Relaxed surfaces of IrPt3Ge4 (P21/m)

Miller indices refer to the conventional cell with roughly a = 5.7 Å, b = 3.6 Å, c = 12.3 Å, beta = 90.1°. A slab's termination, or an adsorbate's site, needn't be the most stable one. Unless it was free, the lattice is the bulk crystal's, which may come from another functional.

A (001) slab (8 Ge, 2 Ir and 6 Pt atoms), relaxed in r2SCAN:
16
Lattice="3.712 0 0 0 5.6382 0 0 0 25.5769" pbc="T T F"
Ge 0.928 4.56 7.048
Pt 2.784 2.876 8.057
Pt 2.784 5.63 8.364
Ge 0.928 1.651 9.082
Ge 2.784 4.025 10.276
Ir 0.928 0.034 10.946
Pt 0.928 2.844 11.513
Ge 2.784 1.059 12.269
Ge 0.928 4.628 13.308
Pt 2.784 2.843 14.064
Ir 2.784 0.015 14.631
Ge 0.928 1.661 15.301
Ge 2.784 4.036 16.495
Pt 0.928 0.057 17.213
Pt 0.928 2.811 17.52
Ge 2.784 1.127 18.529

A (012) slab (32 Ge, 8 Ir and 24 Pt atoms), relaxed in r2SCAN:
64
Lattice="5.6382 0 0 -0.0488 14.3935 0 0 0 26.0569" pbc="T T F"
Ge 1.092 1.804 7.205
Ge 1.723 12.531 7.194
Ge 1.788 5.427 7.254
Ge 0.981 9.007 7.377
Pt 0.016 14.067 8.24
Pt 2.84 3.295 8.285
Ir 0.053 6.886 8.276
Pt 2.861 10.475 8.272
Pt 2.809 0.318 8.423
Pt 0.089 3.923 8.433
Pt 2.82 7.492 8.4
Ir 0.079 11.102 8.441
Ge 4.644 1.797 9.145
Ge 3.918 5.424 9.209
Ge 4.635 8.981 9.234
Ge 3.869 12.58 9.153
Ge 1.717 3.596 10.435
Ge 1.051 7.194 10.431
Ge 1.623 10.742 10.372
Ge 1.106 14.376 10.399
Ir 0.027 5.127 11.314
Pt -0.031 12.312 11.316
Pt 2.828 1.521 11.374
Pt 2.793 8.71 11.357
Pt 5.627 2.054 11.522
Pt 2.853 5.649 11.545
Pt 2.803 12.839 11.533
Ir 5.592 9.263 11.566
Ge 3.97 3.607 12.497
Ge 4.626 7.165 12.479
Ge 3.863 10.752 12.458
Ge 4.523 14.365 12.482
Ge 1.727 1.727 13.599
Ge 0.964 5.314 13.578
Ge 1.619 8.872 13.56
Ge 1.017 12.507 13.575
Ir -0.002 3.216 14.491
Pt 2.737 6.83 14.512
Pt 5.601 10.425 14.535
Pt 2.738 14.033 14.524
Pt 5.621 0.167 14.741
Pt 2.796 3.769 14.7
Ir 5.563 7.352 14.743
Pt 2.762 10.958 14.682
Ge 4.538 5.285 15.626
Ge 3.872 8.883 15.622
Ge 3.967 1.737 15.685
Ge 4.434 12.497 15.658
Ge 0.954 3.498 16.823
Ge 1.672 7.055 16.848
Ge 0.946 10.682 16.912
Ge 1.672 14.292 16.904
Ir 5.51 1.377 17.616
Pt 5.501 8.556 17.624
Pt 2.781 12.161 17.634
Pt 2.769 4.987 17.657
Pt 2.729 2.004 17.785
Ir 5.537 5.593 17.781
Pt 2.749 9.184 17.772
Pt 5.525 12.805 17.817
Ge 4.609 3.472 18.68
Ge 3.802 7.052 18.803
Ge 4.497 10.675 18.851
Ge 3.817 14.341 18.863

A (10-3) slab (32 Ge, 8 Ir and 24 Pt atoms), relaxed in r2SCAN:
64
Lattice="3.712 0 0 0 20.8929 0 0 0 28.8734" pbc="T T F"
Ge 2.784 20.683 7.232
Ge 2.784 3.09 7.306
Pt 0.928 1.315 7.782
Pt 2.784 5.15 8.747
Ge 2.784 7.605 8.71
Ge 2.784 10.867 8.825
Pt 0.928 19.55 8.95
Ir 0.928 9.134 9.355
Ir 2.784 2.475 9.771
Pt 2.784 13.138 10.098
Ge 2.784 15.579 10.114
Ge 0.928 0.787 10.201
Ge 0.928 4.099 10.163
Ge 2.784 19.021 10.461
Pt 0.928 6.564 10.588
Pt 0.928 17.212 10.686
Pt 2.784 10.569 11.324
Ge 0.928 12.3 11.516
Ge 0.928 8.802 11.746
Pt 2.784 0.547 11.854
Pt 0.928 14.762 12.019
Ge 2.784 3.058 12.246
Ge 2.784 6.386 12.232
Ir 0.928 4.637 12.733
Ir 2.784 18.858 12.919
Ge 0.928 17.099 13.201
Ge 0.928 20.461 13.434
Pt 2.784 8.736 13.499
Ge 2.784 14.709 13.706
Ge 2.784 11.235 13.777
Pt 0.928 2.072 13.917
Pt 0.928 12.894 14.181
Pt 2.784 6.134 14.692
Pt 2.784 16.956 14.957
Ge 0.928 7.794 15.096
Ge 0.928 4.32 15.168
Pt 0.928 10.293 15.375
Ge 2.784 19.461 15.44
Ge 2.784 1.93 15.673
Ir 0.928 0.17 15.954
Ir 2.784 14.391 16.141
Ge 0.928 12.642 16.642
Ge 0.928 15.971 16.627
Pt 2.784 4.267 16.854
Pt 0.928 18.482 17.019
Ge 2.784 10.227 17.128
Ge 2.784 6.729 17.357
Pt 0.928 8.46 17.549
Pt 2.784 1.816 18.187
Pt 2.784 12.464 18.285
Ge 0.928 0.008 18.413
Ge 2.784 14.93 18.711
Ge 2.784 18.241 18.672
Ge 0.928 3.449 18.759
Pt 0.928 5.891 18.775
Ir 0.928 16.554 19.103
Ir 2.784 9.895 19.518
Pt 2.784 20.371 19.923
Ge 0.928 8.162 20.048
Pt 0.928 13.878 20.126
Ge 0.928 11.424 20.163
Pt 2.784 17.714 21.091
Ge 0.928 15.939 21.567
Ge 0.928 19.238 21.642

A (016) slab (48 Ge, 12 Ir and 36 Pt atoms), relaxed in r2SCAN:
96
Lattice="5.6382 0 0 -0.0488 25.4576 0 0 0 29.2799" pbc="T T F"
Ge 4.626 18.93 7.579
Pt 2.798 20.715 7.636
Ge 1.687 22.938 7.605
Pt -0.037 21.149 7.823
Ge 4.018 15.5 9.131
Pt 2.874 17.826 9.072
Ir 0.012 23.821 9.208
Ge 1.342 19.691 9.266
Ge 3.867 22.102 9.337
Ge 0.95 0.646 9.48
Pt 5.601 17.485 9.468
Pt 2.772 24.305 9.487
Ge 4.636 12.355 10.898
Ge 1.784 16.494 10.908
Ir 5.57 20.868 10.876
Pt 2.857 1.435 10.991
Pt 2.847 14.189 11.033
Pt 5.577 14.79 10.986
Ge 1.692 3.724 11.051
Ge 4.133 18.796 11.077
Ge 4.56 25.11 11.072
Ge 1.105 23.043 11.218
Pt 2.771 20.987 11.328
Ir 0.069 1.876 11.442
Ge 4.586 8.836 12.629
Pt 2.84 11.559 12.575
Ge 1.219 13.328 12.63
Ir -0.014 17.357 12.597
Pt 5.628 4.601 12.718
Ge 0.971 6.958 12.676
Ge 3.861 2.824 12.815
Ge 3.933 15.489 12.839
Ge 0.977 19.685 12.801
Pt 5.577 11.132 12.918
Pt 2.762 23.895 12.87
Ge 1.665 0.666 12.989
Pt 2.738 5.066 13.006
Pt 2.772 17.762 12.951
Ge 4.55 21.946 12.95
Ir 5.53 24.243 13.236
Pt 2.816 7.815 14.192
Ge 1.775 10.11 14.331
Pt 5.582 1.575 14.428
Ir -0.006 14.436 14.4
Pt 2.766 20.649 14.392
Ge 4.491 5.952 14.516
Ge 4.126 12.371 14.543
Ge 4.49 18.581 14.578
Ge 1.1 16.618 14.702
Ge 1.464 22.829 14.737
Ge 1.147 3.79 14.764
Pt 0.056 8.167 14.852
Pt 2.824 14.551 14.888
Ir 5.596 20.764 14.88
Ge 3.814 25.09 14.949
Pt 2.822 1.927 15.088
Ir 0.06 10.956 16.044
Pt 2.901 4.677 16.274
Ge 3.973 9.077 16.291
Ge 1.039 13.254 16.33
Pt 2.817 17.437 16.329
Pt 2.827 11.305 16.41
Ge 1.657 19.711 16.44
Pt 0.012 24.068 16.362
Ge 1.777 6.919 16.465
Ge 4.612 15.515 16.479
Ge 4.667 2.784 16.604
Pt 0.011 5.142 16.562
Ge 1.052 0.906 16.651
Ir -0.035 17.843 16.683
Ge 4.37 21.872 16.65
Pt 2.75 23.641 16.704
Ir 5.569 7.867 17.838
Pt 2.818 14.213 17.952
Ge 4.484 12.157 18.062
Ge 3.947 6.019 18.229
Ge 1.03 10.09 18.208
Ge 1.456 16.404 18.203
Pt 2.742 21.011 18.246
Pt 2.782 8.308 18.289
Pt 0.013 20.41 18.294
Ir 0.019 14.332 18.403
Ge 3.806 18.705 18.372
Ge 0.954 22.845 18.382
Ge 4.688 9.097 19.8
Pt 2.817 10.895 19.793
Pt -0.012 17.714 19.812
Ge 1.722 13.098 19.943
Ge 4.247 15.509 20.013
Ir 5.577 11.379 20.072
Ge 1.572 19.7 20.149
Pt 2.715 17.374 20.208
Pt -0.012 14.051 21.457
Pt 2.792 14.485 21.644
Ge 3.902 12.262 21.675
Ge 0.963 16.27 21.701
